Relaxed structures: Pm-3m LuPd(100) on Im-3m Ra(100)

9 cells of LuPd(100) on 4 of Ra(100), with [001] along [001]; the film is strained by +2.0% and +2.0% in the plane and −1.8% along its normal. The learned potential PET-MAD placed the film on the substrate, for up to three pairs of terminations. DFT then relaxed up to 6 Å on each side of the interface, with the rest of the substrate held and the rest of the film rigid, and the same atoms of each slab alone.

The interface (36 Lu, 36 Pd and 20 Ra atoms), relaxed in r2SCAN+rVV10:
92
Lattice="10.3939 0 0 0 10.3939 0 0 0 38.4" pbc="T T F"
Ra 0.006 0.021 7.339
Ra 5.203 0.021 7.339
Ra 0.006 5.217 7.339
Ra 5.203 5.217 7.339
Ra 2.596 2.612 10.277
Ra 7.793 2.612 10.277
Ra 2.596 7.809 10.277
Ra 7.793 7.809 10.277
Ra 0 0 12.98
Ra 5.197 0 12.98
Ra 0 5.197 12.98
Ra 5.197 5.197 12.98
Ra 7.84 2.601 14.995
Ra 2.666 2.61 15.468
Ra 7.858 7.813 16.553
Ra 2.684 7.811 17.025
Ra 5.588 0.553 17.62
Ra 10.214 0.558 17.606
Ra 5.59 4.687 17.614
Ra 10.214 4.674 17.604
Pd 8.002 2.625 19.595
Pd 1.199 2.623 19.7
Pd 7.994 5.994 19.68
Pd 7.993 9.648 19.681
Pd 4.432 2.626 19.756
Pd 1.228 6.253 19.795
Pd 4.382 6.311 19.804
Pd 4.375 9.333 19.807
Pd 1.234 9.394 19.796
Lu 9.698 7.825 21.043
Lu 2.815 0.879 21.123
Lu 6.285 0.916 21.149
Lu 9.745 0.921 21.147
Lu 6.286 4.337 21.148
Lu 9.745 4.332 21.146
Lu 2.813 4.375 21.119
Lu 6.332 7.824 21.061
Lu 2.788 7.82 21.348
Pd 1.102 2.627 22.83
Pd 4.536 2.627 22.842
Pd 8.016 2.628 22.802
Pd 8.023 6.085 22.817
Pd 8.022 9.563 22.819
Pd 1.017 6.062 22.859
Pd 4.613 6.074 22.853
Pd 1.018 9.586 22.859
Pd 4.612 9.574 22.854
Lu 2.82 0.894 24.435
Lu 6.284 0.894 24.435
Lu 9.749 0.894 24.435
Lu 2.82 4.359 24.435
Lu 6.284 4.359 24.435
Lu 9.749 4.359 24.435
Lu 2.82 7.824 24.435
Lu 6.284 7.824 24.435
Lu 9.749 7.824 24.435
Pd 1.087 2.627 26.101
Pd 4.552 2.627 26.101
Pd 8.017 2.627 26.101
Pd 1.087 6.092 26.101
Pd 4.552 6.092 26.101
Pd 8.017 6.092 26.101
Pd 1.087 9.556 26.101
Pd 4.552 9.556 26.101
Pd 8.017 9.556 26.101
Lu 2.824 0.897 27.738
Lu 6.289 0.897 27.738
Lu 9.753 0.897 27.738
Lu 2.824 4.362 27.738
Lu 6.289 4.362 27.738
Lu 9.753 4.362 27.738
Lu 2.824 7.826 27.738
Lu 6.289 7.826 27.738
Lu 9.753 7.826 27.738
Pd 1.091 2.624 29.514
Pd 4.555 2.624 29.514
Pd 8.02 2.624 29.514
Pd 1.091 6.088 29.514
Pd 4.555 6.088 29.514
Pd 8.02 6.088 29.514
Pd 1.091 9.553 29.514
Pd 4.555 9.553 29.514
Pd 8.02 9.553 29.514
Lu 2.826 0.892 31.004
Lu 6.29 0.892 31.004
Lu 9.755 0.892 31.004
Lu 2.826 4.357 31.004
Lu 6.29 4.357 31.004
Lu 9.755 4.357 31.004
Lu 2.826 7.822 31.004
Lu 6.29 7.822 31.004
Lu 9.755 7.822 31.004

The strained slab of Pm-3m LuPd(100) alone (36 Lu and 36 Pd atoms), relaxed in r2SCAN+rVV10:
72
Lattice="10.3939 0 0 0 10.3939 0 0 0 25.6" pbc="T T F"
Pd 1.147 2.636 7.208
Pd 4.612 2.636 7.208
Pd 8.076 2.636 7.208
Pd 1.147 6.101 7.208
Pd 4.612 6.101 7.208
Pd 8.076 6.101 7.208
Pd 1.147 9.566 7.208
Pd 4.612 9.566 7.208
Pd 8.076 9.566 7.208
Lu 2.88 0.904 8.525
Lu 6.345 0.904 8.525
Lu 9.809 0.904 8.525
Lu 2.88 4.369 8.525
Lu 6.345 4.369 8.525
Lu 9.809 4.369 8.525
Lu 2.88 7.833 8.525
Lu 6.345 7.833 8.525
Lu 9.809 7.833 8.525
Pd 1.147 2.638 10.244
Pd 4.612 2.638 10.244
Pd 8.076 2.638 10.244
Pd 1.147 6.103 10.244
Pd 4.612 6.103 10.244
Pd 8.076 6.103 10.244
Pd 1.147 9.567 10.244
Pd 4.612 9.567 10.244
Pd 8.076 9.567 10.244
Lu 2.88 0.906 11.879
Lu 6.345 0.906 11.879
Lu 9.809 0.906 11.879
Lu 2.88 4.371 11.879
Lu 6.345 4.371 11.879
Lu 9.809 4.371 11.879
Lu 2.88 7.836 11.879
Lu 6.345 7.836 11.879
Lu 9.809 7.836 11.879
Pd 1.148 2.639 13.545
Pd 4.612 2.639 13.545
Pd 8.077 2.639 13.545
Pd 1.148 6.104 13.545
Pd 4.612 6.104 13.545
Pd 8.077 6.104 13.545
Pd 1.148 9.568 13.545
Pd 4.612 9.568 13.545
Pd 8.077 9.568 13.545
Lu 2.884 0.909 15.181
Lu 6.349 0.909 15.181
Lu 9.813 0.909 15.181
Lu 2.884 4.374 15.181
Lu 6.349 4.374 15.181
Lu 9.813 4.374 15.181
Lu 2.884 7.838 15.181
Lu 6.349 7.838 15.181
Lu 9.813 7.838 15.181
Pd 1.151 2.636 16.958
Pd 4.615 2.636 16.958
Pd 8.08 2.636 16.958
Pd 1.151 6.101 16.958
Pd 4.615 6.101 16.958
Pd 8.08 6.101 16.958
Pd 1.151 9.565 16.958
Pd 4.615 9.565 16.958
Pd 8.08 9.565 16.958
Lu 2.886 0.904 18.448
Lu 6.351 0.904 18.448
Lu 9.815 0.904 18.448
Lu 2.886 4.369 18.448
Lu 6.351 4.369 18.448
Lu 9.815 4.369 18.448
Lu 2.886 7.833 18.448
Lu 6.351 7.833 18.448
Lu 9.815 7.833 18.448

The interface (36 Lu, 36 Pd and 20 Ra atoms), relaxed in r2SCAN+rVV10:
92
Lattice="10.3939 0 0 0 10.3939 0 0 0 40.32" pbc="T T F"
Ra 0.006 0.021 7.299
Ra 5.203 0.021 7.299
Ra 0.006 5.217 7.299
Ra 5.203 5.217 7.299
Ra 2.596 2.612 10.237
Ra 7.793 2.612 10.237
Ra 2.596 7.809 10.237
Ra 7.793 7.809 10.237
Ra 0 0 12.941
Ra 5.197 0 12.941
Ra 0 5.197 12.941
Ra 5.197 5.197 12.941
Ra 2.559 2.636 15.543
Ra 7.826 2.569 15.526
Ra 7.755 7.83 15.538
Ra 2.629 7.763 15.551
Ra 5.207 0.083 18.312
Ra 5.205 5.187 18.276
Ra 10.312 5.184 18.309
Ra 0.025 10.357 18.322
Lu 3.515 3.339 21.57
Lu 7.026 3.342 21.554
Lu 3.512 6.859 21.593
Lu 7.033 6.856 21.573
Lu 0.078 3.316 21.713
Lu 0.079 6.903 21.731
Lu 3.469 10.292 21.73
Lu 7.056 10.293 21.717
Lu 0.069 10.3 21.931
Pd 5.276 5.095 22.957
Pd 5.27 1.653 23.117
Pd 1.819 5.099 23.142
Pd 8.718 5.098 23.118
Pd 5.272 8.551 23.145
Pd 1.852 1.692 23.268
Pd 8.682 1.693 23.259
Pd 1.856 8.517 23.279
Pd 8.677 8.517 23.27
Lu 0.069 3.386 24.918
Lu 3.558 3.39 24.869
Lu 6.98 3.39 24.862
Lu 0.069 6.817 24.924
Lu 3.558 6.812 24.878
Lu 6.98 6.811 24.87
Lu 3.554 10.301 24.924
Lu 6.985 10.301 24.919
Lu 0.07 10.301 24.997
Pd 1.804 1.638 26.556
Pd 5.269 1.638 26.556
Pd 8.733 1.638 26.556
Pd 1.804 5.102 26.556
Pd 5.269 5.102 26.556
Pd 8.733 5.102 26.556
Pd 1.804 8.567 26.556
Pd 5.269 8.567 26.556
Pd 8.733 8.567 26.556
Lu 0.072 3.37 28.223
Lu 3.536 3.37 28.223
Lu 7.001 3.37 28.223
Lu 0.072 6.834 28.223
Lu 3.536 6.834 28.223
Lu 7.001 6.834 28.223
Lu 0.072 10.299 28.223
Lu 3.536 10.299 28.223
Lu 7.001 10.299 28.223
Pd 1.802 1.635 29.868
Pd 5.267 1.635 29.868
Pd 8.732 1.635 29.868
Pd 1.802 5.1 29.868
Pd 5.267 5.1 29.868
Pd 8.732 5.1 29.868
Pd 1.802 8.565 29.868
Pd 5.267 8.565 29.868
Pd 8.732 8.565 29.868
Lu 0.072 3.361 31.597
Lu 3.537 3.361 31.597
Lu 7.001 3.361 31.597
Lu 0.072 6.826 31.597
Lu 3.537 6.826 31.597
Lu 7.001 6.826 31.597
Lu 0.072 10.291 31.597
Lu 3.537 10.291 31.597
Lu 7.001 10.291 31.597
Pd 1.802 1.629 32.951
Pd 5.266 1.629 32.951
Pd 8.731 1.629 32.951
Pd 1.802 5.094 32.951
Pd 5.266 5.094 32.951
Pd 8.731 5.094 32.951
Pd 1.802 8.559 32.951
Pd 5.266 8.559 32.951
Pd 8.731 8.559 32.951

The strained slab of Pm-3m LuPd(100) alone (36 Lu and 36 Pd atoms), relaxed in r2SCAN+rVV10:
72
Lattice="10.3939 0 0 0 10.3939 0 0 0 25.6" pbc="T T F"
Lu 0.069 3.369 7.201
Lu 3.534 3.37 7.202
Lu 6.997 3.37 7.202
Lu 0.069 6.835 7.201
Lu 3.534 6.833 7.202
Lu 6.998 6.834 7.202
Lu 0.069 10.299 7.203
Lu 3.533 10.299 7.201
Lu 6.999 10.299 7.201
Pd 1.801 1.639 8.632
Pd 5.265 1.635 8.633
Pd 8.727 1.639 8.631
Pd 1.797 5.103 8.632
Pd 5.264 5.102 8.635
Pd 8.731 5.102 8.633
Pd 1.802 8.565 8.632
Pd 5.264 8.569 8.632
Pd 8.727 8.565 8.632
Lu 0.065 3.371 10.415
Lu 3.529 3.371 10.415
Lu 6.994 3.371 10.415
Lu 0.064 6.835 10.414
Lu 3.529 6.835 10.415
Lu 6.994 6.835 10.415
Lu 0.064 10.3 10.415
Lu 3.529 10.3 10.415
Lu 6.994 10.3 10.415
Pd 1.795 1.638 12.062
Pd 5.26 1.638 12.062
Pd 8.725 1.638 12.062
Pd 1.795 5.103 12.062
Pd 5.26 5.103 12.062
Pd 8.725 5.103 12.062
Pd 1.795 8.567 12.062
Pd 5.26 8.567 12.062
Pd 8.725 8.567 12.062
Lu 0.063 3.37 13.729
Lu 3.527 3.37 13.729
Lu 6.992 3.37 13.729
Lu 0.063 6.835 13.729
Lu 3.527 6.835 13.729
Lu 6.992 6.835 13.729
Lu 0.063 10.3 13.729
Lu 3.527 10.3 13.729
Lu 6.992 10.3 13.729
Pd 1.794 1.636 15.374
Pd 5.258 1.636 15.374
Pd 8.723 1.636 15.374
Pd 1.794 5.101 15.374
Pd 5.258 5.101 15.374
Pd 8.723 5.101 15.374
Pd 1.794 8.565 15.374
Pd 5.258 8.565 15.374
Pd 8.723 8.565 15.374
Lu 0.063 3.362 17.102
Lu 3.528 3.362 17.102
Lu 6.992 3.362 17.102
Lu 0.063 6.827 17.102
Lu 3.528 6.827 17.102
Lu 6.992 6.827 17.102
Lu 0.063 10.291 17.102
Lu 3.528 10.291 17.102
Lu 6.992 10.291 17.102
Pd 1.793 1.63 18.457
Pd 5.258 1.63 18.457
Pd 8.722 1.63 18.457
Pd 1.793 5.095 18.457
Pd 5.258 5.095 18.457
Pd 8.722 5.095 18.457
Pd 1.793 8.559 18.457
Pd 5.258 8.559 18.457
Pd 8.722 8.559 18.457
